Relaxed structures from a DFT study of interstitial H near the interface of amorphous SiO2 on amorphous InGaZnO4

They can include metastable forms and reference structures, such as a clean host or a free molecule. Learned potentials proposed many of the starting structures, and made any amorphous part.

A periodic cell (Ga20HIn20O150Si35Zn20, charge -1), relaxed in r2SCAN:
246
Lattice="11 0 0 0 11 0 0 0 26.3236" pbc="T T T"
O 4.78 10.322 -0.002
O 7.634 9.988 0.149
Si 9.324 10.067 0.11
O 9.791 0.542 0.403
O 6.75 1.904 0.371
O 4.649 3.74 0.544
O 1.545 7.491 0.485
Zn 8.865 2.138 0.604
Zn 0.477 5.777 0.58
Ga 6.294 0.174 0.712
O 2.156 2.524 0.697
O 2.136 10.469 0.775
In 5.41 5.806 0.927
O 9.579 6.013 0.996
O 6.678 7.46 1.136
O 9.989 9.025 1.184
Ga 0.896 8.694 1.917
Zn 3.002 3.889 1.966
In 8.654 7.53 1.96
In 1.903 1.012 2.175
O 9.052 3.238 2.164
O 1.077 4.74 2.189
O 6.067 10.793 2.466
O 4.296 5.402 2.663
Zn 4.628 9.375 2.67
O 2.676 8.447 2.812
Ga 10.695 3.619 2.854
O 6.021 2.863 3.136
O 10.934 7.462 3.096
O 0.73 10.25 3.113
O 0.458 2.021 3.312
O 3.521 10.923 3.293
O 3.152 2.532 3.411
Zn 7.874 2.49 3.476
Zn 3.661 6.995 3.715
O 8.172 8.543 3.716
Ga 5.576 4.529 3.765
Zn 7.407 10.287 3.846
O 7.04 5.651 3.898
Zn 0.802 5.902 3.914
In 5.039 1.222 3.97
Ga 2.251 9.847 4.126
O 8.569 0.817 4.212
O 5.131 8.222 4.203
O 10.37 4.526 4.499
In 10.646 0.597 4.638
In 9.978 8.178 4.832
O 2.428 6.147 4.939
Zn 6.833 7.412 4.861
Ga 2.554 2.218 5.14
O 6.161 10.908 5.254
O 1.763 0.562 5.363
O 4.785 4.588 5.432
In 8.41 4.939 5.379
O 7.299 3.139 5.573
O 2.676 9.017 5.683
O 10.651 9.835 5.796
O 4.259 1.903 5.895
O 8.625 6.951 5.912
Zn 5.024 9.339 5.905
O 0.237 6.985 6.132
O 1.861 3.563 6.246
In 7.912 1.198 6.339
O 10.11 1.833 6.306
Zn 10.863 3.629 6.31
Ga 3.165 4.956 6.259
Ga 1.957 7.518 6.487
Ga 5.645 3.479 6.7
O 6.189 7.932 6.849
In 1.96 10.479 7.218
O 9.454 4.747 7.321
O 3.194 6.42 7.403
Ga 10.015 6.609 7.511
O 4.249 10.129 7.545
O 8.142 10.441 7.45
Ga 4.497 0.95 7.618
O 6.128 1.806 7.602
Zn 10.007 9.809 7.64
O 6.546 4.89 7.67
O 3.991 3.902 7.889
Ga 7.507 8.739 7.861
Zn 5.359 6.567 8.04
O 2.745 1.237 8.198
O 1.631 8.586 8.173
Zn 10.357 1.631 8.321
O 9.221 8.092 8.336
O 8.482 2.193 8.451
Ga 2.413 3.012 8.459
O 0.306 10.954 8.489
Ga 7.957 4.02 8.586
O 0.572 3.192 8.749
O 0.395 6.12 8.792
Ga 6.822 1.443 9.385
In 2.311 6.932 9.384
O 4.39 7.579 9.488
Ga 10.784 4.617 9.625
O 6.828 9.036 9.571
O 5.042 0.684 9.688
In 4.758 9.584 9.661
Zn 4.889 4.149 9.802
O 6.643 3.265 9.937
Zn 0.949 9.614 9.944
O 8.957 4.832 9.96
O 3.179 3.014 10.249
O 3.468 5.557 10.605
O 6.296 5.981 10.568
O 2.852 10.077 10.742
In 8.357 9.642 10.802
O 7.667 0.671 10.857
In 3.19 1.091 10.947
O 10.347 10.234 10.915
O 1.384 7.976 11.105
O 0.546 4.861 11.314
Ga 7.956 5.756 11.261
Ga 4.803 6.718 11.294
O 9.783 2.434 11.448
Zn 2.402 4.221 11.527
O 9.067 7.178 11.742
Ga 10.624 0.832 11.797
In 7.749 2.636 11.78
O 1.306 1.55 11.987
O 4.768 8.463 12.052
In 0.178 6.767 12.252
O 5.738 2.479 12.379
Zn 10.591 3.749 12.619
O 7.694 4.572 12.672
In 2.711 8.898 12.678
O 7.605 9.415 12.78
O 3.627 1.065 13.058
O 4.556 5.695 13.114
O 2.149 6.839 13.426
O 9.954 10.978 13.425
Si 5.125 1.496 13.548
O 2.446 4.147 13.478
Zn 8.418 7.789 13.47
Ga 5.755 9.173 13.503
Zn 7.923 0.17 13.614
O 5.956 0.091 13.654
O 10.311 5.443 13.675
O 1.413 10.104 13.819
In 5.946 4.187 13.874
Si 3.107 5.605 13.911
In 1.951 2.033 13.984
O 8.239 2.023 14.036
O 10.459 8.324 13.961
O 10.873 2.631 14.181
Si 10.898 9.964 14.247
O 6.632 7.737 14.419
O 4.089 9.192 14.51
O 5.092 2.491 14.797
H 10.663 7.842 14.781
Si 9.473 2.491 14.992
Si 9.752 5.383 15.183
O 8.652 6.601 15.357
O 6.355 5.256 15.534
O 3.396 5.644 15.509
O 9.095 3.973 15.563
Si 6.993 6.688 15.618
O 10.431 10.045 15.801
O 2.106 1.976 15.974
O -0.001 5.735 16.148
Si 4.077 9.665 16.07
O 9.728 1.534 16.271
O 5.396 10.579 16.275
O 2.761 10.479 16.52
O 7.917 10.726 16.53
Si 9.504 0.008 16.73
Si 3.583 5.11 17.026
Si 2.486 0.97 17.14
O 4.37 3.723 17.07
O 6.679 7.35 17.058
O 4.254 8.431 17.087
Si 6.514 0.174 17.251
O 6.323 1.776 17.385
O 2.076 4.96 17.64
Si 0.567 5.533 17.641
Si 4.968 2.513 17.928
Si 5.282 7.474 17.88
O 3.805 1.39 18.006
O 4.458 6.093 17.984
O 1.287 0.894 18.226
O 0.561 7.03 18.273
O 9.931 10.749 18.256
O 10.577 4.567 18.486
O 6.45 10.538 18.739
Si 10.951 0.71 19.083
O 10.111 2.077 19.282
O 5.755 8.067 19.322
O 5.368 3.082 19.399
O 2.608 8.122 19.594
Si 1.157 7.409 19.715
Si 10.354 3.59 19.759
Si 5.88 9.591 19.908
O 4.357 9.95 20.347
O 3.143 4.041 20.398
O 0.32 0.065 20.507
O 1.338 6.047 20.549
O 0.174 8.431 20.489
O 0.678 3.536 20.669
Si 4.72 3.843 20.652
O 9.117 4.11 20.681
O 5.308 5.342 20.861
Si 3.346 8.811 20.872
Si 1.799 4.598 21.074
O 6.757 9.755 21.243
Si 0.63 9.735 21.357
O 4.06 7.627 21.727
O 2.2 9.562 21.729
O 4.952 2.983 21.999
Si 5.048 6.389 22.069
Si 8.822 3.961 22.27
O 6.504 6.966 22.407
O 7.53 3.033 22.505
O 1.956 4.739 22.663
O 10.848 9.813 22.74
O 6.09 0.816 22.836
O 8.922 8.035 22.828
Si 6.775 10.35 22.774
Si 6.105 2.415 22.979
O 10.157 3.409 22.988
O 8.551 5.41 22.988
O 8.355 10.599 23.092
Si 7.875 6.88 23.22
O 4.409 5.548 23.323
Si 9.448 9.463 23.423
O 6.111 9.345 23.821
Si 2.944 5.074 23.887
O 5.768 2.867 24.494
Si 10.58 3.434 24.563
O 2.385 6.375 24.683
O 0.757 2.35 24.777
O 2.978 3.711 24.766
O 7.605 6.921 24.821
O 2.846 9.101 25.049
O 9.705 9.392 25.002
O 3.014 0.943 25.08
O 10.923 4.927 25.144
O 9.153 3.16 25.32
Si 2.259 2.377 25.409
In 6.204 8.459 25.649
In 8.72 5.26 25.655
Si 2.76 7.594 25.695
Si 3.176 10.497 25.864
Si 5.953 3.211 26.07
O 4.31 7.293 26.18
O 6.871 4.559 26.264

A periodic cell (Ga20HIn20O150Si35Zn20, charge -1), relaxed in r2SCAN:
246
Lattice="11 0 0 0 11 0 0 0 26.3236" pbc="T T T"
O 4.756 10.309 0.026
O 7.62 9.972 0.142
Si 9.311 10.053 0.104
O 9.772 0.533 0.382
O 6.728 1.887 0.377
O 1.538 7.477 0.501
Zn 8.851 2.126 0.609
O 4.625 3.731 0.559
Zn 0.467 5.769 0.591
Ga 6.282 0.155 0.722
O 2.136 2.502 0.713
O 2.109 10.443 0.792
In 5.4 5.8 0.95
O 9.572 6.009 1.018
O 6.674 7.453 1.147
O 9.98 9.024 1.189
Ga 0.902 8.699 1.923
Zn 3.002 3.875 1.975
In 8.652 7.531 1.978
In 1.905 0.997 2.197
O 9.061 3.221 2.169
O 1.079 4.728 2.192
O 6.078 10.775 2.481
O 4.303 5.388 2.685
Zn 4.637 9.36 2.692
O 2.683 8.439 2.825
Ga 10.701 3.607 2.866
O 6.032 2.853 3.149
O 10.934 7.466 3.105
O 0.738 10.246 3.133
O 0.466 2.014 3.337
O 3.528 10.911 3.306
O 3.165 2.522 3.422
Zn 7.886 2.48 3.488
Zn 3.664 6.984 3.73
O 8.169 8.528 3.741
Ga 5.589 4.518 3.783
O 7.054 5.642 3.917
Zn 0.806 5.901 3.908
Zn 7.413 10.276 3.874
In 5.054 1.205 3.979
Ga 2.258 9.833 4.144
O 8.578 0.807 4.227
O 5.139 8.203 4.224
O 10.38 4.524 4.506
In 10.657 0.592 4.667
In 9.976 8.172 4.848
O 2.426 6.134 4.936
Zn 6.83 7.391 4.896
Ga 2.581 2.213 5.153
O 6.159 10.886 5.276
O 1.785 0.561 5.382
O 4.802 4.588 5.449
In 8.422 4.938 5.4
O 7.311 3.135 5.585
O 2.7 9.001 5.699
O 10.693 9.818 5.801
O 4.29 1.898 5.904
Zn 5.02 9.3 5.931
O 8.624 6.954 5.954
O 0.218 6.977 6.146
O 10.11 1.85 6.315
O 1.894 3.547 6.278
Zn 10.892 3.64 6.318
Ga 3.185 4.971 6.27
In 7.918 1.204 6.351
Ga 1.931 7.515 6.5
Ga 5.667 3.486 6.724
O 6.201 7.907 6.897
In 2.017 10.482 7.23
O 9.469 4.728 7.326
O 3.072 6.381 7.433
O 8.218 10.433 7.387
Ga 10.011 6.607 7.543
Ga 4.551 0.96 7.617
O 6.173 1.811 7.648
O 4.28 10.14 7.563
O 6.62 4.877 7.676
Zn 10.073 9.802 7.657
Ga 7.534 8.78 7.818
O 4.035 3.886 7.894
O 2.808 1.237 8.233
O 1.627 8.6 8.181
Zn 10.394 1.637 8.314
Zn 5.651 6.569 8.307
Ga 2.424 3.016 8.43
O 9.222 8.108 8.383
O 8.515 2.14 8.526
O 0.363 10.985 8.468
Ga 8.007 3.979 8.586
O 0.589 3.212 8.74
O 0.364 6.136 8.825
In 2.316 6.906 9.38
Ga 6.881 1.408 9.49
O 4.378 7.603 9.489
O 6.845 9.1 9.528
O 5.112 0.679 9.746
Ga 10.811 4.616 9.671
In 4.77 9.594 9.669
Zn 4.876 4.076 9.79
O 6.669 3.272 9.939
Zn 0.991 9.601 9.925
O 8.97 4.83 9.965
O 3.16 3.022 10.239
O 6.337 6.137 10.42
O 3.542 5.526 10.57
O 2.876 10.094 10.748
In 8.451 9.353 10.778
O 10.334 10.211 10.785
In 3.198 1.105 10.913
O 7.774 0.65 11.019
O 1.446 7.975 11.084
Ga 7.968 5.851 11.183
O 0.624 4.914 11.315
Ga 4.806 6.734 11.274
O 9.847 2.533 11.388
Ga 10.545 0.84 11.635
Zn 2.485 4.234 11.57
O 9.074 7.269 11.623
In 7.817 2.801 11.767
O 1.269 1.474 11.908
O 4.762 8.476 12.064
O 5.748 2.559 12.318
In 0.24 6.824 12.306
Zn 10.826 3.714 12.63
O 7.621 4.737 12.62
In 2.687 8.937 12.684
O 7.523 9.235 12.773
O 3.66 1.116 13.027
Zn 7.918 0.238 13.102
O 4.556 5.769 13.085
O 9.923 0.016 13.278
O 2.183 6.919 13.449
Ga 5.724 9.3 13.443
Si 5.158 1.579 13.498
O 2.438 4.213 13.481
Zn 8.675 7.864 13.508
O 5.994 0.159 13.559
O 10.296 5.439 13.603
O 10.535 8.382 13.652
In 5.93 4.266 13.826
O 1.384 10.268 13.837
O 8.227 2.07 13.871
Si 3.103 5.646 13.907
In 1.796 1.569 13.959
Si 10.819 9.909 14.09
O 10.882 2.594 14.202
O 4.102 9.233 14.508
O 5.214 2.546 14.77
Si 9.411 2.492 14.896
Si 9.777 5.384 15.115
O 6.763 8.285 15.063
O 6.249 5.584 15.333
O 8.682 6.648 15.29
O 9.03 3.994 15.447
O 3.408 5.68 15.511
H 7.093 9.03 15.61
O 10.271 10.018 15.629
Si 7.109 6.782 15.801
O 2.19 1.798 15.902
O 10.994 5.625 16.13
Si 4.13 9.633 16.092
O 9.546 1.514 16.183
O 5.358 10.675 16.244
O 7.839 10.605 16.582
Si 9.434 10.971 16.624
O 2.799 10.335 16.669
O 4.417 3.738 17.037
Si 3.581 5.106 17.011
O 4.53 8.384 17.026
Si 2.519 0.885 17.154
Si 6.47 0.186 17.28
O 6.346 1.79 17.423
O 6.857 7.106 17.357
O 2.081 4.9 17.618
Si 0.564 5.462 17.62
Si 4.972 2.527 17.928
O 3.819 1.395 18.002
O 4.426 6.078 18.019
Si 5.36 7.387 17.981
O 9.957 10.726 18.124
O 1.302 0.897 18.218
O 0.551 6.96 18.25
O 10.581 4.504 18.483
O 6.345 10.517 18.747
Si 10.936 0.667 19.014
O 10.089 2.025 19.248
O 5.348 3.098 19.402
O 5.723 8.043 19.419
O 2.567 8.077 19.591
Si 1.12 7.348 19.699
Si 10.34 3.528 19.751
Si 5.813 9.591 19.952
O 3.113 4.003 20.418
O 4.284 9.927 20.372
O 0.263 10.985 20.43
O 1.301 5.991 20.544
O 0.119 8.358 20.469
O 0.654 3.473 20.679
Si 4.693 3.836 20.666
O 9.099 4.047 20.668
O 5.265 5.341 20.868
Si 3.28 8.773 20.882
Si 1.762 4.55 21.088
Si 0.559 9.68 21.318
O 6.7 9.793 21.27
O 2.12 9.514 21.722
O 3.998 7.602 21.75
O 4.942 2.976 22.007
Si 5 6.376 22.086
Si 8.802 3.937 22.26
O 6.45 6.962 22.427
O 7.518 3.001 22.513
O 1.917 4.711 22.676
O 10.771 9.805 22.695
O 8.865 8.027 22.828
Si 6.721 10.352 22.815
O 6.039 0.816 22.899
O 8.515 5.399 22.936
Si 6.085 2.416 23.003
O 10.137 3.406 22.994
O 8.3 10.591 23.137
Si 7.836 6.854 23.215
O 4.371 5.52 23.331
Si 9.399 9.449 23.426
O 6.054 9.329 23.841
Si 2.908 5.049 23.899
O 5.757 2.9 24.509
Si 10.552 3.428 24.572
O 2.36 6.354 24.697
O 0.725 2.34 24.795
O 2.948 3.687 24.779
O 7.581 6.88 24.82
O 9.696 9.369 24.999
O 2.981 0.919 25.097
O 2.832 9.081 25.062
O 10.897 4.919 25.155
O 9.122 3.156 25.325
Si 2.228 2.356 25.425
In 8.701 5.25 25.688
Si 2.746 7.574 25.705
In 6.188 8.437 25.661
Si 3.153 10.476 25.883
Si 5.935 3.205 26.094
O 4.298 7.27 26.183
O 6.862 4.542 26.318

A periodic cell (Ga20HIn20O150Si35Zn20, charge +1), relaxed in HSE06:
246
Lattice="11 0 0 0 11 0 0 0 26.3236" pbc="T T T"
O 4.769 10.328 0.002
Si 9.316 10.088 0.101
O 7.626 9.978 0.189
O 9.767 0.556 0.424
O 6.72 1.91 0.415
O 1.555 7.504 0.523
Zn 8.854 2.16 0.556
O 4.65 3.769 0.558
Zn 0.435 5.814 0.578
Ga 6.274 0.169 0.716
O 2.163 2.511 0.713
O 2.152 10.46 0.813
In 5.394 5.811 0.907
O 9.528 6.058 0.986
O 6.639 7.472 1.119
O 9.997 9.051 1.175
In 8.608 7.609 1.86
Ga 0.923 8.725 1.912
Zn 3.007 3.876 1.958
In 1.905 1.013 2.186
O 9.072 3.226 2.155
O 1.054 4.739 2.186
O 6.035 10.789 2.479
O 4.325 5.416 2.675
Zn 4.602 9.392 2.728
O 2.72 8.469 2.849
Ga 10.7 3.61 2.856
O 10.983 7.489 3.096
O 0.743 10.261 3.116
O 6.002 2.84 3.205
O 0.461 2.017 3.33
O 3.133 2.538 3.428
Zn 7.862 2.481 3.405
O 3.501 10.942 3.364
O 8.162 8.55 3.651
Ga 5.549 4.513 3.796
Zn 3.666 6.995 3.752
Zn 7.41 10.303 3.836
O 7.015 5.61 3.928
Zn 0.815 5.904 3.876
In 5.03 1.205 4.011
O 8.546 0.851 4.218
Ga 2.228 9.852 4.159
O 5.138 8.226 4.282
O 10.36 4.521 4.499
In 10.623 0.617 4.636
Zn 6.843 7.399 4.84
In 9.949 8.156 4.771
O 2.412 6.143 4.947
Ga 2.533 2.195 5.145
O 6.184 10.91 5.275
O 1.711 0.558 5.401
In 8.418 4.941 5.364
O 4.755 4.579 5.461
O 7.285 3.187 5.633
O 2.595 9.018 5.72
O 10.513 9.844 5.712
O 8.588 6.951 5.833
O 4.224 1.864 5.891
Zn 5.078 9.324 5.976
O 0.179 7.024 6.127
In 7.896 1.248 6.335
O 10.078 1.855 6.301
O 1.857 3.546 6.258
Zn 10.856 3.644 6.318
Ga 3.14 4.967 6.283
Ga 1.89 7.515 6.509
Ga 5.651 3.541 6.744
O 6.234 7.965 6.982
In 1.97 10.481 7.247
O 9.439 4.792 7.306
O 2.981 6.366 7.453
Ga 10 6.634 7.516
O 8.156 10.54 7.489
Ga 4.477 0.976 7.613
O 6.097 1.848 7.609
Zn 10.016 9.832 7.581
O 4.246 10.15 7.556
O 6.561 4.922 7.724
O 3.974 3.875 7.892
Ga 7.525 8.864 7.907
O 2.724 1.237 8.187
O 1.598 8.622 8.211
Zn 10.324 1.643 8.318
O 9.21 8.133 8.276
Ga 2.37 3.001 8.425
Zn 5.713 6.636 8.395
O 8.457 2.236 8.459
O 0.286 10.97 8.464
Ga 7.961 4.039 8.602
O 0.541 3.234 8.72
O 0.35 6.175 8.822
Ga 6.774 1.51 9.389
In 2.305 6.959 9.393
O 4.364 7.631 9.511
Ga 10.783 4.655 9.632
O 6.836 9.134 9.616
O 5.004 0.713 9.687
In 4.733 9.623 9.675
Zn 4.802 4.062 9.788
O 6.603 3.321 9.95
O 8.958 4.855 9.955
Zn 0.896 9.618 9.963
O 3.093 3 10.235
O 6.363 6.199 10.476
O 3.518 5.55 10.571
O 7.625 0.752 10.834
O 2.84 10.098 10.756
In 8.3 9.778 10.893
O 10.295 10.305 10.905
In 3.146 1.102 10.98
O 1.378 7.978 11.12
Ga 7.969 5.798 11.247
O 0.548 4.889 11.312
Ga 4.81 6.729 11.313
O 9.767 2.449 11.481
Zn 2.406 4.26 11.521
In 7.742 2.65 11.819
O 9.088 7.182 11.775
Ga 10.604 0.856 11.874
O 1.291 1.551 12.028
O 4.752 8.47 12.074
In 0.18 6.78 12.287
O 5.738 2.499 12.383
Zn 10.605 3.765 12.63
O 7.625 4.612 12.616
In 2.713 8.9 12.704
O 7.606 9.453 12.835
O 3.623 1.113 13.052
O 4.567 5.702 13.08
O 2.172 6.845 13.405
Si 5.124 1.518 13.546
O 2.463 4.165 13.459
Zn 8.423 7.806 13.494
Ga 5.739 9.185 13.533
O 9.934 10.963 13.456
O 5.941 0.11 13.655
O 10.317 5.453 13.684
Zn 7.9 0.167 13.839
O 1.393 10.086 13.796
In 5.944 4.2 13.895
Si 3.126 5.616 13.904
In 1.965 2.074 14.015
O 8.255 2.052 14.044
O 10.464 8.322 14.001
O 10.881 2.641 14.181
Si 10.896 9.96 14.276
O 6.621 7.744 14.416
O 4.078 9.218 14.517
O 5.093 2.515 14.788
H 10.642 7.852 14.831
Si 9.489 2.517 15.006
Si 9.758 5.41 15.196
O 8.646 6.62 15.334
O 6.37 5.271 15.524
O 3.428 5.638 15.487
O 9.11 3.996 15.565
Si 6.992 6.705 15.621
O 10.431 10.062 15.823
O 2.098 1.969 15.985
Si 4.075 9.681 16.086
O 10.987 5.786 16.161
O 9.742 1.552 16.269
O 5.4 10.589 16.273
O 2.761 10.489 16.528
O 7.911 10.782 16.481
Si 9.503 0.035 16.744
Si 3.585 5.123 17.023
O 4.357 3.73 17.079
O 6.684 7.362 17.053
O 4.265 8.44 17.081
Si 2.471 0.971 17.162
Si 6.508 0.192 17.257
O 6.297 1.787 17.404
O 2.072 4.995 17.608
Si 0.565 5.565 17.654
Si 5.289 7.486 17.882
O 3.783 1.403 18.023
Si 4.945 2.525 17.954
O 4.466 6.107 17.965
O 1.262 0.88 18.226
O 0.563 7.051 18.294
O 9.892 10.781 18.27
O 10.582 4.588 18.488
O 6.479 10.531 18.726
Si 10.931 0.727 19.099
O 10.11 2.104 19.282
O 5.764 8.079 19.316
O 5.34 3.095 19.419
O 2.607 8.141 19.605
Si 1.162 7.425 19.735
Si 10.345 3.615 19.762
Si 5.888 9.602 19.902
O 4.366 9.964 20.328
O 3.123 4.029 20.447
O 0.292 0.077 20.519
O 0.182 8.444 20.51
O 1.354 6.061 20.561
O 0.657 3.564 20.684
Si 4.703 3.854 20.678
O 9.106 4.132 20.684
O 5.271 5.36 20.873
Si 3.347 8.842 20.871
Si 1.782 4.611 21.099
O 6.751 9.777 21.243
Si 0.633 9.754 21.364
O 4.059 7.665 21.737
O 2.207 9.607 21.721
O 4.965 3.005 22.024
Si 5.02 6.411 22.074
Si 8.819 3.982 22.269
O 6.481 6.968 22.424
O 7.54 3.046 22.523
O 1.92 4.756 22.691
O 8.908 8.047 22.84
O 10.857 9.813 22.755
Si 6.781 10.372 22.768
O 6.098 0.834 22.857
Si 6.117 2.43 22.99
O 10.157 3.441 22.991
O 8.54 5.423 23.007
O 8.361 10.614 23.076
Si 7.859 6.893 23.216
O 4.371 5.579 23.332
Si 9.446 9.476 23.413
O 6.127 9.373 23.83
Si 2.922 5.079 23.898
O 5.788 2.878 24.516
Si 10.565 3.466 24.561
O 2.367 6.358 24.738
O 0.73 2.381 24.817
O 2.965 3.711 24.78
O 7.585 6.93 24.823
O 9.68 9.418 24.999
O 2.976 0.937 25.1
O 2.83 9.1 25.073
O 10.886 4.954 25.164
O 9.13 3.198 25.306
Si 2.241 2.382 25.416
In 8.698 5.282 25.632
In 6.189 8.465 25.622
Si 2.753 7.595 25.71
Si 3.164 10.497 25.874
Si 5.952 3.222 26.084
O 4.306 7.3 26.188
O 6.873 4.564 26.308

A periodic cell (Ga20HIn20O150Si35Zn20, charge +1), relaxed in HSE06:
246
Lattice="11 0 0 0 11 0 0 0 26.3236" pbc="T T T"
O 6.86 4.555 0.029
Si 9.296 10.083 0.096
O 4.726 10.318 0.062
O 7.604 9.969 0.178
O 9.735 0.556 0.408
O 6.691 1.901 0.408
O 1.552 7.49 0.536
Zn 8.829 2.16 0.581
O 4.623 3.771 0.571
Zn 0.428 5.811 0.594
Ga 6.259 0.161 0.721
O 2.148 2.491 0.734
O 2.096 10.43 0.829
In 5.387 5.81 0.928
O 9.524 6.054 1.016
O 6.642 7.468 1.132
O 9.985 9.059 1.178
In 8.614 7.613 1.886
Ga 0.939 8.745 1.907
Zn 3.01 3.869 1.971
In 1.906 1.005 2.209
O 9.078 3.216 2.18
O 1.063 4.735 2.193
O 6.059 10.791 2.491
O 4.34 5.414 2.696
Zn 4.622 9.393 2.72
O 2.735 8.473 2.848
Ga 10.709 3.608 2.872
O 10.997 7.503 3.098
O 0.755 10.263 3.146
O 6.024 2.844 3.211
O 0.473 2.019 3.353
O 3.156 2.542 3.447
O 3.516 10.947 3.355
Zn 7.883 2.483 3.46
O 8.176 8.547 3.68
Ga 5.574 4.515 3.808
Zn 3.684 7.002 3.756
Zn 0.83 5.915 3.878
Zn 7.425 10.302 3.854
In 5.049 1.207 4.013
O 7.038 5.619 3.951
O 8.57 0.839 4.247
Ga 2.255 9.847 4.163
O 5.157 8.229 4.272
O 10.379 4.533 4.507
In 10.651 0.619 4.67
In 9.976 8.167 4.785
O 2.432 6.146 4.947
Zn 6.856 7.401 4.868
Ga 2.576 2.206 5.168
O 6.188 10.907 5.284
O 1.754 0.571 5.421
In 8.438 4.947 5.384
O 4.788 4.581 5.473
O 7.32 3.175 5.63
O 2.661 9.024 5.722
O 10.559 9.842 5.737
O 4.274 1.878 5.916
O 8.625 6.957 5.869
Zn 5.071 9.324 5.969
O 0.209 7.03 6.129
O 10.099 1.878 6.312
O 1.896 3.554 6.279
Zn 10.894 3.662 6.318
Ga 3.174 4.98 6.286
In 7.918 1.242 6.355
Ga 1.919 7.529 6.509
Ga 5.679 3.529 6.756
O 6.248 7.955 6.956
O 9.464 4.776 7.307
In 2.046 10.5 7.256
O 3.024 6.384 7.447
Ga 10.02 6.634 7.516
O 8.2 10.524 7.469
Ga 4.556 0.989 7.64
Zn 10.068 9.839 7.614
O 4.29 10.168 7.575
O 6.169 1.853 7.652
O 6.606 4.907 7.719
O 4.021 3.89 7.904
Ga 7.55 8.857 7.867
O 2.809 1.253 8.248
O 1.628 8.632 8.193
Zn 10.393 1.664 8.307
O 9.231 8.136 8.303
O 0.362 0.001 8.435
Ga 2.417 3.025 8.443
Zn 5.721 6.636 8.385
O 8.516 2.191 8.53
Ga 8.005 4.013 8.597
O 0.587 3.254 8.737
O 0.37 6.171 8.804
In 2.314 6.954 9.384
Ga 6.887 1.447 9.492
O 4.367 7.659 9.507
O 6.862 9.127 9.578
O 5.118 0.698 9.733
Ga 10.81 4.667 9.665
In 4.774 9.63 9.694
Zn 4.864 4.072 9.799
O 6.671 3.299 9.946
O 8.97 4.893 9.941
Zn 0.958 9.626 9.938
O 3.141 3.035 10.25
O 6.331 6.198 10.418
O 3.543 5.561 10.536
O 2.884 10.128 10.764
O 10.29 10.281 10.75
In 3.177 1.133 10.938
In 8.412 9.458 10.864
O 7.757 0.687 11.02
O 1.437 8.008 11.089
Ga 7.967 5.895 11.175
O 0.606 4.966 11.308
Ga 4.793 6.762 11.289
O 9.83 2.572 11.399
Zn 2.478 4.291 11.559
O 9.039 7.328 11.628
Ga 10.521 0.881 11.662
In 7.808 2.825 11.786
O 1.253 1.472 11.915
O 4.756 8.504 12.083
O 5.745 2.595 12.305
In 0.239 6.864 12.328
Zn 10.817 3.766 12.645
O 7.599 4.767 12.584
In 2.691 8.963 12.704
O 7.51 9.287 12.809
O 3.644 1.186 13.019
O 4.539 5.79 13.055
Zn 7.896 0.284 13.197
O 9.904 0.022 13.266
O 2.192 6.97 13.436
O 5.961 0.203 13.546
Si 5.146 1.631 13.487
O 2.406 4.277 13.457
Zn 8.662 7.892 13.536
Ga 5.707 9.341 13.477
O 10.29 5.488 13.61
O 10.524 8.412 13.641
In 5.93 4.312 13.826
O 1.368 10.281 13.815
O 8.231 2.113 13.87
Si 3.095 5.685 13.903
In 1.775 1.566 13.971
Si 10.806 9.931 14.095
O 10.874 2.606 14.184
O 4.089 9.28 14.51
O 5.217 2.606 14.746
Si 9.415 2.526 14.902
Si 9.774 5.426 15.128
O 6.774 8.338 15.076
O 6.243 5.66 15.28
O 8.67 6.683 15.282
O 9.036 4.029 15.432
O 3.411 5.7 15.494
H 7.086 9.075 15.64
O 10.248 10.052 15.619
Si 7.101 6.827 15.807
O 2.173 1.797 15.893
O 10.973 5.671 16.148
Si 4.124 9.664 16.107
O 9.539 1.539 16.171
O 5.358 10.696 16.249
Si 9.421 0.002 16.634
O 7.826 10.647 16.588
O 2.792 10.359 16.672
O 4.401 3.766 17.032
Si 3.568 5.133 17.005
O 4.527 8.401 17.008
Si 2.503 0.906 17.163
Si 6.455 0.22 17.299
O 6.321 1.821 17.43
O 6.843 7.122 17.358
O 2.066 4.935 17.596
Si 0.55 5.49 17.638
Si 4.949 2.561 17.937
O 3.8 1.427 17.995
O 4.411 6.107 18.003
Si 5.346 7.411 17.982
O 9.953 10.754 18.122
O 1.287 0.919 18.218
O 0.535 6.977 18.279
O 10.576 4.518 18.488
O 6.33 10.548 18.758
Si 10.927 0.689 19.023
O 10.081 2.045 19.254
O 5.313 3.131 19.409
O 5.71 8.076 19.409
O 2.547 8.089 19.616
Si 1.103 7.362 19.729
Si 10.327 3.547 19.759
Si 5.791 9.618 19.955
O 4.262 9.945 20.37
O 0.253 10.998 20.43
O 3.091 4.012 20.464
O 0.105 8.373 20.496
O 1.287 6.006 20.57
O 0.632 3.493 20.695
Si 4.672 3.858 20.682
O 9.087 4.065 20.677
O 5.234 5.367 20.88
Si 3.262 8.797 20.894
Si 1.736 4.564 21.114
Si 0.548 9.701 21.327
O 6.665 9.817 21.281
O 2.107 9.54 21.736
O 3.989 7.636 21.768
O 4.951 3.003 22.019
Si 4.971 6.398 22.095
Si 8.795 3.956 22.266
O 7.522 3.016 22.536
O 6.423 6.969 22.458
O 1.878 4.724 22.707
O 10.756 9.829 22.701
O 8.844 8.045 22.842
Si 6.703 10.378 22.817
O 6.028 0.841 22.926
Si 6.087 2.439 23.011
O 10.131 3.436 23.008
O 8.503 5.413 22.956
O 8.281 10.607 23.132
Si 7.821 6.868 23.214
O 4.333 5.543 23.34
Si 9.381 9.472 23.417
Si 2.886 5.049 23.911
O 6.04 9.369 23.863
O 5.761 2.924 24.525
Si 10.534 3.461 24.579
O 0.693 2.371 24.846
O 2.932 3.683 24.794
O 2.346 6.334 24.752
O 7.567 6.895 24.826
O 9.666 9.404 24.996
O 2.936 0.911 25.125
O 2.815 9.081 25.088
O 10.859 4.949 25.181
O 9.098 3.199 25.325
Si 2.207 2.36 25.438
In 6.18 8.442 25.636
In 8.682 5.278 25.672
Si 2.743 7.573 25.719
Si 3.13 10.473 25.901
Si 5.928 3.225 26.101
O 4.298 7.281 26.191
